Relaxed structures from a DFT study of these cases:
- bis(ethylbenzene)molybdenum adsorbed on a full inhibitor layer of bis(dimethylamino)dimethylsilane (bound by SiMe2(NMe2)2 → SiC6H17N2* + ½ H2; 2.0 per nm²) on bare Mo(110)
- the reaction Mo(PhEt)2 → C16H19Mo* + H* (by C-H scission; Mo(PhEt)2 = bis(ethylbenzene)molybdenum) at a full inhibitor layer of bis(dimethylamino)dimethylsilane (bound by SiMe2(NMe2)2 → SiC6H17N2* + ½ H2; 2.0 per nm²) on bare Mo(110)
- the reaction [C6H17N2Si]* + Mo(PhEt)2 → [C6H17N2Si]Mo(PhEt)* + PhEt (Mo(PhEt)2 = bis(ethylbenzene)molybdenum) at a full inhibitor layer of bis(dimethylamino)dimethylsilane (bound by SiMe2(NMe2)2 → SiC6H17N2* + ½ H2; 2.0 per nm²) on bare Mo(110)
- the reaction Mo(PhEt)2 → Mo(PhEt)* + PhEt* (Mo(PhEt)2 = bis(ethylbenzene)molybdenum) at a full inhibitor layer of bis(dimethylamino)dimethylsilane (bound by SiMe2(NMe2)2 → SiC6H17N2* + ½ H2; 2.0 per nm²) on bare Mo(110)
- bis(ethylbenzene)molybdenum adsorbed on a full inhibitor layer of bis(dimethylamino)dimethylsilane (bound by SiMe2(NMe2)2 → SiC6H17N2* + ½ H2; 2.0 per nm²), less one molecule per cell, on bare Mo(110)
- the reaction Mo(PhEt)2 → C16H19Mo* + H* (by C-H scission; Mo(PhEt)2 = bis(ethylbenzene)molybdenum) at a full inhibitor layer of bis(dimethylamino)dimethylsilane (bound by SiMe2(NMe2)2 → SiC6H17N2* + ½ H2; 2.0 per nm²), less one molecule per cell, on bare Mo(110)

They can include metastable forms and reference structures, such as a clean host or a free molecule. Learned potentials proposed many of the starting structures, and made any amorphous part.

A slab (C34H71Mo89N6Si3), relaxed in r2SCAN+rVV10 with the first 44 atoms held:
203
Lattice="12.9631 0 0 -6.1003 11.8623 0 0 0 32.5" pbc="T T F"
Mo 6.482 0 6
Mo 9.15 0.539 6
Mo 11.819 1.078 6
Mo 1.525 1.618 6
Mo 4.194 2.157 6
Mo 6.863 2.696 6
Mo 9.532 3.235 6
Mo -0.762 3.774 6
Mo 1.906 4.314 6
Mo 4.575 4.853 6
Mo 7.244 5.392 6
Mo -3.05 5.931 6
Mo -0.381 6.47 6
Mo 2.288 7.01 6
Mo 4.957 7.549 6
Mo 7.625 8.088 6
Mo -2.669 8.627 6
Mo 0 9.166 6
Mo 2.669 9.706 6
Mo 5.338 10.245 6
Mo -4.957 10.784 6
Mo -2.288 11.323 6
Mo 0 0 8.223
Mo 2.669 0.539 8.223
Mo 5.338 1.078 8.223
Mo 8.007 1.618 8.223
Mo 10.676 2.157 8.223
Mo 0.381 2.696 8.223
Mo 3.05 3.235 8.223
Mo 5.719 3.774 8.223
Mo 8.388 4.314 8.223
Mo -1.906 4.853 8.223
Mo 0.763 5.392 8.223
Mo 3.431 5.931 8.223
Mo 6.1 6.47 8.223
Mo 8.769 7.01 8.223
Mo -1.525 7.549 8.223
Mo 1.144 8.088 8.223
Mo 3.813 8.627 8.223
Mo 6.482 9.166 8.223
Mo -3.813 9.706 8.223
Mo -1.144 10.245 8.223
Mo 1.525 10.784 8.223
Mo 4.194 11.323 8.223
Mo 6.859 2.706 10.443
Mo -0.378 6.465 10.44
Mo 2.269 7.021 10.43
Mo 5.358 10.231 10.429
Mo -4.971 10.792 10.435
Mo -2.287 11.292 10.445
Mo 6.483 0.011 10.46
Mo 9.154 0.552 10.477
Mo 11.804 1.067 10.455
Mo 1.539 1.619 10.453
Mo 4.191 2.162 10.468
Mo 9.521 3.237 10.471
Mo -0.776 3.755 10.461
Mo 1.917 4.34 10.472
Mo 4.558 4.855 10.488
Mo 7.257 5.406 10.48
Mo -3.04 5.936 10.471
Mo 4.938 7.536 10.472
Mo 7.634 8.091 10.477
Mo -2.682 8.622 10.477
Mo -0.002 9.164 10.456
Mo 2.678 9.717 10.457
Mo 0.347 2.704 12.539
Mo 0.835 5.349 12.546
Mo 2.608 0.581 12.582
Mo 5.352 1.114 12.569
Mo 7.985 1.705 12.634
Mo 5.625 3.786 12.592
Mo 8.415 4.358 12.593
Mo -1.925 4.833 12.59
Mo 6.126 6.51 12.631
Mo -1.46 7.499 12.61
Mo 1.185 8.059 12.57
Mo 3.817 8.603 12.555
Mo 6.474 9.167 12.572
Mo -3.734 9.713 12.646
Mo -1.162 10.289 12.635
Mo 1.554 10.73 12.649
Mo 4.119 11.338 12.62
Mo 6.81 11.826 12.556
Mo 10.731 2.128 12.726
Mo 3.018 3.119 12.746
Mo 3.473 5.905 12.708
Mo 8.736 7.036 12.758
H -0.034 11.388 13.677
H 1.951 0.75 14.504
C 4.919 5.505 14.487
H 5.198 4.404 14.605
H 5.935 6.026 14.591
C -2.589 9.958 14.635
C 3.017 11.113 14.607
C 2.396 1.782 14.656
H -1.503 10.249 14.716
H 1.915 10.9 14.724
H 8.899 3.773 14.84
H -2.207 5.503 14.844
H 7.851 9.473 14.927
H -0.092 0.978 14.988
H 1.511 2.313 15.039
H -0.431 5.455 14.969
N -1.267 7.379 14.956
H 0.851 7.364 15.04
H 5.592 11.508 14.982
N 10.876 1.62 15.128
N 7.98 1.884 15.06
H 3.465 10.278 15.139
H 5.91 1.94 15.225
H 7.156 3.799 15.21
H 2.189 4.387 15.246
N 8.763 7.554 15.191
H 6.736 8.123 15.244
H -3.067 10.768 15.193
C -1.331 5.967 15.327
H 0.115 8.971 15.267
C 11.929 0.622 15.423
H 4.219 0.992 15.377
C 8.1 3.296 15.43
H 3.868 8.362 15.358
Si 9.326 0.822 15.517
C 0.006 7.91 15.496
Si -2.645 8.369 15.53
C 7.707 8.551 15.502
H 6.592 0.341 15.565
H -0.716 3.12 15.644
C 6.74 1.411 15.702
H 10.565 3.629 15.731
C 3.41 1.611 15.784
H 7.503 5.984 15.782
C 11.238 2.805 15.928
H 3.867 2.571 16.036
H 9.219 5.626 15.96
C 8.469 6.4 16.063
H 5.154 9.371 16.055
C 1.992 4.67 16.287
Si 4.434 5.88 16.286
C 4.396 8.608 16.288
H -4.888 11.815 16.312
H 0.916 4.858 16.367
H -1.405 5.813 16.418
H 12.081 0.513 16.507
H 8.319 3.431 16.502
N 2.728 5.878 16.599
H 0.068 7.757 16.581
H 7.704 8.798 16.574
H 6.74 1.641 16.777
N 4.993 7.42 16.841
H 2.224 3.812 16.937
H 11.229 2.576 17.001
H 5.164 3.613 17.019
H 3.671 9.071 16.977
C 1.902 0.016 17.143
C 2.997 0.909 17.067
H 8.418 6.706 17.117
C 9.282 0.594 17.387
C 5.284 4.625 17.406
C -2.453 8.43 17.399
H 6.358 4.806 17.496
H 10.164 0.046 17.728
H -1.744 9.209 17.687
H 2.31 11.86 17.669
C 2.322 6.519 17.841
H -2.097 7.48 17.81
H 2.468 7.6 17.791
H 9.236 1.532 17.948
H -3.393 8.669 17.897
H 1.258 6.335 18.016
H 0.024 3.6 18.057
H 6.277 8.478 18.119
C 3.881 0.959 18.183
H 4.718 1.648 18.164
C 5.546 7.659 18.155
H -5.261 10.381 18.304
C -4.404 11.046 18.271
H 4.856 4.639 18.414
H 6.056 6.777 18.54
H 2.859 6.162 18.736
C 0.366 3.084 18.946
H 4.773 7.954 18.883
H 11.699 1.637 18.96
Mo 1.796 1.285 19.077
H 2.126 4.323 19.176
C 3.715 0.099 19.296
C -3.486 11.072 19.349
C -0.354 1.972 19.444
C 1.559 3.497 19.58
H 4.408 0.15 20.128
H -3.627 10.425 20.208
C 0.113 1.305 20.604
C 2.057 2.82 20.727
H 4.013 3.647 20.663
H 12.542 0.442 20.985
C 1.3 1.735 21.243
C 3.295 3.311 21.418
H 2.54 5.297 21.862
H 3.765 2.481 21.953
H 1.674 1.189 22.103
C 2.993 4.454 22.389
H 3.901 4.808 22.879
H 2.292 4.132 23.161

A slab (C18H51Mo88N6Si3), relaxed in r2SCAN+rVV10 with the first 44 atoms held:
166
Lattice="12.9631 0 0 -6.1003 11.8623 0 0 0 27.5" pbc="T T F"
Mo 6.482 0 6
Mo 9.15 0.539 6
Mo 11.819 1.078 6
Mo 1.525 1.618 6
Mo 4.194 2.157 6
Mo 6.863 2.696 6
Mo 9.532 3.235 6
Mo -0.762 3.774 6
Mo 1.906 4.314 6
Mo 4.575 4.853 6
Mo 7.244 5.392 6
Mo -3.05 5.931 6
Mo -0.381 6.47 6
Mo 2.288 7.01 6
Mo 4.957 7.549 6
Mo 7.625 8.088 6
Mo -2.669 8.627 6
Mo 0 9.166 6
Mo 2.669 9.706 6
Mo 5.338 10.245 6
Mo -4.957 10.784 6
Mo -2.288 11.323 6
Mo 0 0 8.223
Mo 2.669 0.539 8.223
Mo 5.338 1.078 8.223
Mo 8.007 1.618 8.223
Mo 10.676 2.157 8.223
Mo 0.381 2.696 8.223
Mo 3.05 3.235 8.223
Mo 5.719 3.774 8.223
Mo 8.388 4.314 8.223
Mo -1.906 4.853 8.223
Mo 0.763 5.392 8.223
Mo 3.431 5.931 8.223
Mo 6.1 6.47 8.223
Mo 8.769 7.01 8.223
Mo -1.525 7.549 8.223
Mo 1.144 8.088 8.223
Mo 3.813 8.627 8.223
Mo 6.482 9.166 8.223
Mo -3.813 9.706 8.223
Mo -1.144 10.245 8.223
Mo 1.525 10.784 8.223
Mo 4.194 11.323 8.223
Mo 1.531 1.611 10.447
Mo 6.864 2.694 10.437
Mo -0.381 6.463 10.447
Mo 2.264 7.02 10.43
Mo 5.359 10.235 10.437
Mo -4.972 10.791 10.439
Mo 6.482 0.006 10.457
Mo 9.159 0.548 10.476
Mo 11.81 1.072 10.466
Mo 4.198 2.157 10.45
Mo 9.519 3.234 10.476
Mo -0.784 3.76 10.461
Mo 1.907 4.327 10.466
Mo 4.569 4.865 10.463
Mo 7.258 5.405 10.484
Mo -3.042 5.943 10.477
Mo 4.936 7.539 10.477
Mo 7.631 8.09 10.478
Mo -2.678 8.618 10.481
Mo -0.003 9.164 10.456
Mo 2.673 9.716 10.459
Mo -2.287 11.309 10.455
Mo 2.673 0.558 12.572
Mo 5.314 1.103 12.586
Mo 7.956 1.664 12.633
Mo 0.382 2.694 12.57
Mo 2.996 3.173 12.593
Mo 5.63 3.801 12.566
Mo 8.417 4.348 12.59
Mo -1.915 4.828 12.59
Mo 0.813 5.353 12.557
Mo 6.129 6.51 12.637
Mo -1.476 7.504 12.644
Mo 1.177 8.055 12.566
Mo 3.817 8.599 12.567
Mo 6.483 9.178 12.576
Mo -3.752 9.704 12.628
Mo -1.144 10.306 12.624
Mo 1.534 10.731 12.624
Mo 4.138 11.331 12.613
Mo 6.86 11.853 12.573
Mo 10.726 2.124 12.733
Mo 3.47 5.918 12.695
Mo 8.728 7.047 12.773
C 4.941 5.372 14.404
H 5.318 4.286 14.502
H 5.89 5.977 14.611
C -2.634 10.061 14.603
C 3.026 11.044 14.578
H -1.543 10.353 14.693
H 1.921 10.821 14.686
H 8.802 3.681 14.888
N 7.91 1.776 15.036
H -2.11 5.524 14.964
N -1.306 7.475 15.033
H 7.741 9.505 15.046
H 5.664 11.521 14.962
H -0.068 1.03 15.082
H 0.803 7.526 15.111
H 3.48 10.206 15.105
H -3.12 10.891 15.135
N 10.854 1.588 15.157
H 5.807 1.755 15.177
H 2.996 3.254 15.23
H 7.061 3.681 15.243
H -0.36 5.612 15.239
N 8.71 7.606 15.227
H 3.484 8.008 15.267
H 6.657 8.115 15.261
H 0.035 9.115 15.313
H 6.555 0.173 15.419
C 11.944 0.623 15.457
Si 9.301 0.755 15.501
C 8.004 3.18 15.456
C -1.32 6.076 15.488
Si -2.712 8.475 15.528
C 6.664 1.236 15.631
H 1.31 3.501 15.644
C -0.05 8.058 15.566
C 7.614 8.551 15.571
H -0.815 3.156 15.661
H 10.448 3.571 15.81
H 9.173 5.625 15.836
H 7.465 6.044 15.865
C 11.17 2.78 15.971
C 2.332 3.637 16.019
C 8.47 6.416 16.068
Si 4.284 5.497 16.175
H 4.629 9.047 16.153
N 2.612 5.031 16.304
C 3.894 8.236 16.26
H 12.043 0.459 16.54
H 8.214 3.28 16.534
H -1.48 5.993 16.576
H 6.641 1.404 16.717
H 0.015 7.924 16.654
H 7.578 8.735 16.655
N 4.516 7.07 16.832
H 2.472 2.991 16.904
H 5.179 3.307 16.878
H 3.068 8.622 16.884
H 11.206 2.533 17.042
H 8.533 6.662 17.138
C 5.238 4.318 17.285
H 0.799 5.348 17.31
C 9.225 0.512 17.367
H 6.294 4.565 17.405
C -2.571 8.708 17.392
C 1.875 5.487 17.467
H 2.057 6.548 17.644
H -1.733 9.373 17.616
H 2.255 11.767 17.628
H 4.006 11.832 17.719
H -3.468 9.182 17.797
H 9.162 1.443 17.936
H -2.412 7.778 17.947
H 5.725 8.189 18.131
C 5.032 7.336 18.156
H 4.783 4.289 18.28
H 2.141 4.934 18.386
H 5.573 6.479 18.553
H 4.23 7.593 18.867

A slab (C26H61Mo89N6Si3), relaxed in r2SCAN+rVV10 with the first 44 atoms held:
185
Lattice="12.9631 0 0 -6.1003 11.8623 0 0 0 32.5" pbc="T T F"
Mo 6.482 0 6
Mo 9.15 0.539 6
Mo 11.819 1.078 6
Mo 1.525 1.618 6
Mo 4.194 2.157 6
Mo 6.863 2.696 6
Mo 9.532 3.235 6
Mo -0.762 3.774 6
Mo 1.906 4.314 6
Mo 4.575 4.853 6
Mo 7.244 5.392 6
Mo -3.05 5.931 6
Mo -0.381 6.47 6
Mo 2.288 7.01 6
Mo 4.957 7.549 6
Mo 7.625 8.088 6
Mo -2.669 8.627 6
Mo 0 9.166 6
Mo 2.669 9.706 6
Mo 5.338 10.245 6
Mo -4.957 10.784 6
Mo -2.288 11.323 6
Mo 0 0 8.223
Mo 2.669 0.539 8.223
Mo 5.338 1.078 8.223
Mo 8.007 1.618 8.223
Mo 10.676 2.157 8.223
Mo 0.381 2.696 8.223
Mo 3.05 3.235 8.223
Mo 5.719 3.774 8.223
Mo 8.388 4.314 8.223
Mo -1.906 4.853 8.223
Mo 0.763 5.392 8.223
Mo 3.431 5.931 8.223
Mo 6.1 6.47 8.223
Mo 8.769 7.01 8.223
Mo -1.525 7.549 8.223
Mo 1.144 8.088 8.223
Mo 3.813 8.627 8.223
Mo 6.482 9.166 8.223
Mo -3.813 9.706 8.223
Mo -1.144 10.245 8.223
Mo 1.525 10.784 8.223
Mo 4.194 11.323 8.223
Mo 6.875 2.696 10.431
Mo -0.381 6.458 10.439
Mo 2.274 7.03 10.427
Mo 5.35 10.234 10.442
Mo -4.975 10.794 10.432
Mo 6.473 0.006 10.453
Mo 9.16 0.54 10.473
Mo 11.813 1.074 10.466
Mo 1.555 1.641 10.48
Mo 4.206 2.18 10.482
Mo 9.522 3.221 10.48
Mo -0.777 3.753 10.467
Mo 1.924 4.325 10.487
Mo 4.563 4.843 10.468
Mo 7.26 5.398 10.463
Mo -3.039 5.931 10.465
Mo 4.942 7.55 10.46
Mo 7.63 8.095 10.459
Mo -2.682 8.615 10.476
Mo -0.012 9.163 10.452
Mo 2.664 9.714 10.454
Mo -2.295 11.316 10.466
Mo 2.682 0.571 12.544
Mo 0.794 5.366 12.547
Mo 5.341 1.089 12.57
Mo 7.982 1.632 12.638
Mo 0.38 2.706 12.56
Mo 5.671 3.824 12.594
Mo 8.401 4.333 12.586
Mo -1.929 4.804 12.583
Mo 3.432 5.914 12.643
Mo 6.154 6.531 12.555
Mo -1.496 7.495 12.629
Mo 1.156 8.052 12.559
Mo 3.815 8.593 12.59
Mo 6.494 9.18 12.572
Mo -3.775 9.695 12.622
Mo -1.165 10.293 12.628
Mo 1.525 10.707 12.6
Mo 4.148 11.31 12.604
Mo 6.859 11.844 12.562
Mo 10.713 2.1 12.731
Mo 8.742 7.033 12.74
Mo 3.102 3.275 12.93
C 4.36 4.688 14.473
H 5.496 4.62 14.55
H 4.2 5.817 14.594
C -2.729 9.953 14.619
H 1.961 10.534 14.64
C 3.063 10.789 14.558
H -1.659 10.296 14.724
H 0.503 2.434 14.862
H -0.15 0.662 15
H 2.097 0.651 14.961
N 7.909 1.525 15.038
H -2.102 5.452 14.96
N -1.364 7.433 15.016
H 7.633 9.329 15.031
H 5.816 1.509 15.127
H 8.808 3.423 15.055
H -0.357 5.604 15.124
N 8.652 7.453 15.131
H 0.728 7.701 15.05
H 3.513 9.923 15.07
H 5.515 11.241 15.089
H 7.055 3.423 15.201
H 6.584 7.906 15.188
H -3.267 10.728 15.169
H 0.444 11.763 15.23
N 10.809 1.342 15.295
N 2.545 2.66 15.299
H -0.183 9.177 15.342
H 3.792 0.954 15.411
C -1.309 6.033 15.448
C 11.891 0.351 15.508
Si 9.274 0.48 15.541
C 7.963 2.91 15.524
H 0.943 4.021 15.494
H 2.257 6.331 15.481
Si -2.809 8.356 15.508
C 7.531 8.352 15.521
C 6.655 0.937 15.552
C 2.764 1.248 15.609
C 1.149 2.959 15.587
H 9.15 5.442 15.571
H 7.441 5.823 15.641
C -0.162 8.11 15.552
H -1.266 3.226 15.677
C 8.44 6.2 15.882
Si 3.695 3.853 15.96
C 11.049 2.507 16.176
H 10.127 3.02 16.424
H -1.407 5.925 16.542
C 2.039 6.12 16.534
H 12.113 0.227 16.578
H 6.603 1.001 16.645
H 0.859 2.603 16.587
H 8.04 2.968 16.623
H -0.065 7.951 16.635
H 7.488 8.488 16.609
H 2.502 1.011 16.653
H 0.968 5.967 16.669
H 5.885 3.191 16.923
N 2.782 4.975 17.02
H 8.509 6.36 16.966
H 5.037 8.71 16.968
H 11.513 2.191 17.119
H 2.262 7.125 17.075
C 4.844 3.089 17.214
H 6.33 6.581 17.329
C 9.123 0.214 17.396
H 4.655 2.034 17.416
C -2.726 8.539 17.381
H -1.912 9.219 17.644
H 2.183 11.422 17.636
H -3.645 8.975 17.782
H 3.927 11.59 17.774
H -2.555 7.6 17.914
C 4.975 8.182 17.914
H 8.994 1.143 17.959
H 4.731 3.664 18.14
H 1.065 4.404 18.121
C 5.694 6.966 18.112
C 2.152 4.478 18.24
Mo 3.585 6.526 18.372
H 2.557 3.512 18.539
H 3.465 9.505 18.754
C 4.078 8.629 18.925
H 2.295 5.17 19.142
C 5.561 6.241 19.333
H 6.106 5.315 19.465
C 3.912 7.888 20.12
C 4.637 6.672 20.324
H 4.074 3.951 20.728
H 3.186 8.206 20.859
H 5.719 4.178 21.323
C 4.67 4.405 21.524
C 4.419 5.905 21.603
H 3.388 6.084 21.929
H 5.06 6.333 22.385
H 4.406 3.919 22.465

A slab (C28H54Mo89N4Si2), relaxed in r2SCAN+rVV10 with the first 44 atoms held:
177
Lattice="12.9631 0 0 -6.1003 11.8623 0 0 0 27.5" pbc="T T F"
Mo 6.482 0 6
Mo 9.15 0.539 6
Mo 11.819 1.078 6
Mo 1.525 1.618 6
Mo 4.194 2.157 6
Mo 6.863 2.696 6
Mo 9.532 3.235 6
Mo -0.762 3.774 6
Mo 1.906 4.314 6
Mo 4.575 4.853 6
Mo 7.244 5.392 6
Mo -3.05 5.931 6
Mo -0.381 6.47 6
Mo 2.288 7.01 6
Mo 4.957 7.549 6
Mo 7.625 8.088 6
Mo -2.669 8.627 6
Mo 0 9.166 6
Mo 2.669 9.706 6
Mo 5.338 10.245 6
Mo -4.957 10.784 6
Mo -2.288 11.323 6
Mo 0 0 8.223
Mo 2.669 0.539 8.223
Mo 5.338 1.078 8.223
Mo 8.007 1.618 8.223
Mo 10.676 2.157 8.223
Mo 0.381 2.696 8.223
Mo 3.05 3.235 8.223
Mo 5.719 3.774 8.223
Mo 8.388 4.314 8.223
Mo -1.906 4.853 8.223
Mo 0.763 5.392 8.223
Mo 3.431 5.931 8.223
Mo 6.1 6.47 8.223
Mo 8.769 7.01 8.223
Mo -1.525 7.549 8.223
Mo 1.144 8.088 8.223
Mo 3.813 8.627 8.223
Mo 6.482 9.166 8.223
Mo -3.813 9.706 8.223
Mo -1.144 10.245 8.223
Mo 1.525 10.784 8.223
Mo 4.194 11.323 8.223
Mo 4.212 2.134 10.414
Mo -0.394 6.466 10.436
Mo 4.944 7.552 10.449
Mo 5.355 10.245 10.438
Mo -4.978 10.799 10.439
Mo 9.158 0.549 10.487
Mo 11.814 1.079 10.475
Mo 1.541 1.612 10.455
Mo 6.858 2.71 10.453
Mo 9.526 3.232 10.474
Mo -0.777 3.763 10.477
Mo 1.908 4.324 10.467
Mo 4.576 4.841 10.459
Mo 7.269 5.414 10.455
Mo -3.039 5.94 10.476
Mo 2.269 7.004 10.451
Mo 7.634 8.101 10.461
Mo -2.685 8.623 10.485
Mo -0.001 9.154 10.468
Mo 2.672 9.715 10.46
Mo -2.289 11.302 10.456
Mo 0.388 11.854 10.46
Mo 5.731 3.801 12.543
Mo 6.128 6.488 12.546
Mo 3.81 8.626 12.544
Mo -0.004 0.021 12.576
Mo 2.658 0.552 12.574
Mo 5.313 1.084 12.551
Mo 7.959 1.656 12.647
Mo 3.062 3.211 12.641
Mo 8.412 4.352 12.581
Mo -1.934 4.817 12.606
Mo -1.488 7.498 12.642
Mo 1.147 8.073 12.581
Mo 6.477 9.186 12.571
Mo -3.761 9.71 12.615
Mo -1.157 10.303 12.648
Mo 1.526 10.722 12.637
Mo 4.134 11.329 12.629
Mo 0.375 2.718 12.659
Mo 0.805 5.35 12.659
Mo 8.697 7.046 12.745
Mo 10.717 2.124 12.757
Mo 3.456 5.957 12.772
H 4.509 6.301 14.309
Mo 2.151 4.329 14.542
C -2.708 10.036 14.612
C 3.027 10.982 14.617
H -1.605 10.263 14.723
H 1.939 10.687 14.712
H 7.642 9.562 14.938
H 8.588 3.665 14.978
H -2.379 5.507 14.95
H 6.49 8.197 15.018
H 5.59 11.501 15.031
H -0.154 1.018 15.069
H 5.7 1.596 15.132
N 7.81 1.703 15.054
C 3.691 5.926 15.126
N -1.495 7.421 15.064
N 8.526 7.62 15.15
H 3.527 10.158 15.146
H -3.175 10.875 15.142
N 10.763 1.562 15.161
H 0.597 7.392 15.231
H 6.85 3.559 15.277
H -0.634 5.525 15.281
H 6.506 0.041 15.386
H 2.718 1.158 15.449
H 4.685 3.997 15.374
H 2.846 7.904 15.373
C 7.437 8.596 15.418
H -0.109 9.008 15.428
C 11.87 0.622 15.481
Si 9.228 0.712 15.529
C 7.814 3.101 15.512
C -1.584 6.023 15.507
Si -2.884 8.449 15.523
C 6.568 1.107 15.605
H -1.005 3.228 15.564
H 7.192 6.072 15.639
C -0.245 7.951 15.659
H 1.023 2.868 15.825
H 10.247 3.509 15.84
H 8.889 5.633 15.814
C 11.04 2.779 15.949
C 4.124 4.779 15.881
C 3.164 7.01 15.907
C 8.174 6.433 15.961
C 2.556 1.51 16.466
H 7.304 8.757 16.498
H 11.995 0.509 16.568
H 7.982 3.183 16.599
H -1.787 5.941 16.589
H 6.501 1.274 16.689
C 1.648 2.542 16.678
H -0.233 7.798 16.748
H 11.168 2.537 17.013
H 8.123 6.685 17.029
H -0.054 4.402 17.22
C 4.06 4.773 17.285
C 3.09 6.985 17.282
H 2.088 8.865 17.341
H 3.961 0.164 17.37
C 9.162 0.528 17.401
C -2.832 8.67 17.392
C 3.255 0.97 17.535
H -3.705 9.23 17.737
H -1.951 9.252 17.675
H 2.231 11.741 17.687
H 10.073 0.059 17.778
H 4.418 3.896 17.816
H 9.038 1.479 17.928
H -2.799 7.729 17.95
C 1.41 3.055 17.955
C 3.559 5.849 17.984
C 2.588 8.185 18.038
H 4.452 9.289 18.024
C 0.466 4.208 18.161
H 1.06 5.108 18.36
C 3.03 1.466 18.817
H 1.838 7.873 18.775
C 3.72 8.928 18.751
C 2.117 2.495 19.021
H -1.132 3.099 19.136
H 3.523 5.829 19.068
C -0.548 4.009 19.285
H -1.24 4.853 19.333
H 3.341 9.786 19.31
H 4.242 8.27 19.448
H 3.568 1.052 19.662
H 1.963 2.877 20.024
H -0.061 3.931 20.258

A slab (C28H54Mo89N4Si2), relaxed in r2SCAN+rVV10 with the first 44 atoms held:
177
Lattice="12.9631 0 0 -6.1003 11.8623 0 0 0 27.5" pbc="T T F"
Mo 6.482 0 6
Mo 9.15 0.539 6
Mo 11.819 1.078 6
Mo 1.525 1.618 6
Mo 4.194 2.157 6
Mo 6.863 2.696 6
Mo 9.532 3.235 6
Mo -0.762 3.774 6
Mo 1.906 4.314 6
Mo 4.575 4.853 6
Mo 7.244 5.392 6
Mo -3.05 5.931 6
Mo -0.381 6.47 6
Mo 2.288 7.01 6
Mo 4.957 7.549 6
Mo 7.625 8.088 6
Mo -2.669 8.627 6
Mo 0 9.166 6
Mo 2.669 9.706 6
Mo 5.338 10.245 6
Mo -4.957 10.784 6
Mo -2.288 11.323 6
Mo 0 0 8.223
Mo 2.669 0.539 8.223
Mo 5.338 1.078 8.223
Mo 8.007 1.618 8.223
Mo 10.676 2.157 8.223
Mo 0.381 2.696 8.223
Mo 3.05 3.235 8.223
Mo 5.719 3.774 8.223
Mo 8.388 4.314 8.223
Mo -1.906 4.853 8.223
Mo 0.763 5.392 8.223
Mo 3.431 5.931 8.223
Mo 6.1 6.47 8.223
Mo 8.769 7.01 8.223
Mo -1.525 7.549 8.223
Mo 1.144 8.088 8.223
Mo 3.813 8.627 8.223
Mo 6.482 9.166 8.223
Mo -3.813 9.706 8.223
Mo -1.144 10.245 8.223
Mo 1.525 10.784 8.223
Mo 4.194 11.323 8.223
Mo 4.211 2.131 10.412
Mo 6.861 2.698 10.438
Mo -0.394 6.468 10.43
Mo 7.637 8.11 10.45
Mo 5.353 10.242 10.442
Mo -4.98 10.799 10.437
Mo 9.161 0.547 10.485
Mo 11.81 1.079 10.475
Mo 1.537 1.61 10.455
Mo 9.522 3.234 10.472
Mo -0.781 3.762 10.476
Mo 1.911 4.319 10.467
Mo 4.582 4.834 10.457
Mo 7.267 5.421 10.458
Mo -3.038 5.943 10.472
Mo 2.269 7 10.461
Mo 4.94 7.549 10.47
Mo -2.68 8.625 10.481
Mo 0 9.156 10.466
Mo 2.674 9.715 10.466
Mo -2.292 11.304 10.456
Mo 0.388 11.851 10.46
Mo 5.3 1.086 12.549
Mo 5.711 3.783 12.543
Mo -0.012 0.024 12.577
Mo 2.646 0.547 12.575
Mo 7.941 1.668 12.627
Mo 3.035 3.209 12.631
Mo 8.424 4.357 12.569
Mo -1.938 4.823 12.607
Mo 0.791 5.35 12.649
Mo 6.162 6.51 12.559
Mo -1.482 7.506 12.637
Mo 1.155 8.074 12.574
Mo 3.822 8.617 12.581
Mo 6.484 9.193 12.577
Mo -3.759 9.709 12.616
Mo -1.156 10.302 12.648
Mo 1.528 10.73 12.642
Mo 4.126 11.334 12.641
Mo 0.351 2.696 12.664
Mo 8.71 7.058 12.738
Mo 10.705 2.133 12.764
Mo 3.457 6 12.848
H 5.2 5.303 13.603
Mo 2.071 4.326 14.5
C -2.705 10.044 14.614
C 3.002 11.051 14.637
H -1.599 10.259 14.722
H 1.924 10.72 14.73
H 8.489 3.732 14.927
H -2.398 5.531 14.934
H 7.626 9.549 14.907
N 7.74 1.757 15.014
H 6.486 8.174 15.037
H 5.63 1.618 15.072
C 3.564 6.099 15.061
N -1.49 7.43 15.059
N 8.531 7.618 15.145
H -3.161 10.887 15.148
H 5.57 11.605 15.067
H -0.209 1.139 15.169
N 10.702 1.645 15.18
H 6.743 3.601 15.192
H -0.648 5.522 15.231
H 0.6 7.372 15.231
H 3.526 10.248 15.17
H 4.481 4.138 15.321
H 2.756 8.091 15.315
H 6.461 0.078 15.357
C 7.711 3.161 15.449
C 7.436 8.589 15.41
H -0.082 8.999 15.411
C 11.81 0.721 15.539
Si 9.163 0.793 15.529
H 2.254 1.097 15.536
C -1.587 6.028 15.486
Si -2.882 8.452 15.521
C 6.502 1.148 15.559
H -1.101 3.329 15.633
H 7.2 6.067 15.635
C -0.234 7.946 15.654
H 10.137 3.584 15.839
C 4.14 5.043 15.828
H 8.901 5.64 15.841
C 3.239 7.256 15.824
H 0.871 3.065 15.926
C 10.936 2.865 15.977
C 8.176 6.436 15.964
C 2.361 1.624 16.481
H 7.858 3.265 16.536
H 7.319 8.771 16.487
H 11.887 0.595 16.629
H 6.417 1.331 16.639
H -1.769 5.929 16.569
C 1.624 2.79 16.686
H -0.223 7.805 16.744
H 11.024 2.623 17.045
H 8.106 6.701 17.028
H 0.592 5.15 17.112
H 5.059 9.799 17.12
C 4.446 5.173 17.187
C 3.565 7.413 17.164
H 3.801 0.266 17.31
H 2.638 9.335 17.309
C 9.042 0.689 17.406
C -2.83 8.664 17.391
C 3.221 1.169 17.469
H 4.911 4.341 17.707
H -3.712 9.205 17.743
H -1.958 9.257 17.677
H 2.203 11.805 17.706
H 9.995 0.397 17.849
C 4.185 6.355 17.85
H 8.752 1.642 17.858
C 1.718 3.514 17.876
H -2.781 7.719 17.939
C 3.338 8.717 17.879
C 0.943 4.784 18.082
C 4.653 9.475 18.082
H 1.623 5.551 18.466
H 5.398 8.83 18.554
C 3.322 1.876 18.665
H -0.954 3.887 18.657
H 4.517 10.353 18.714
C 2.577 3.032 18.864
H 4.448 6.471 18.898
H 2.879 8.526 18.856
C -0.241 4.622 19.036
H -0.767 5.57 19.167
H 3.992 1.528 19.444
H 2.685 3.59 19.789
H 0.092 4.282 20.019
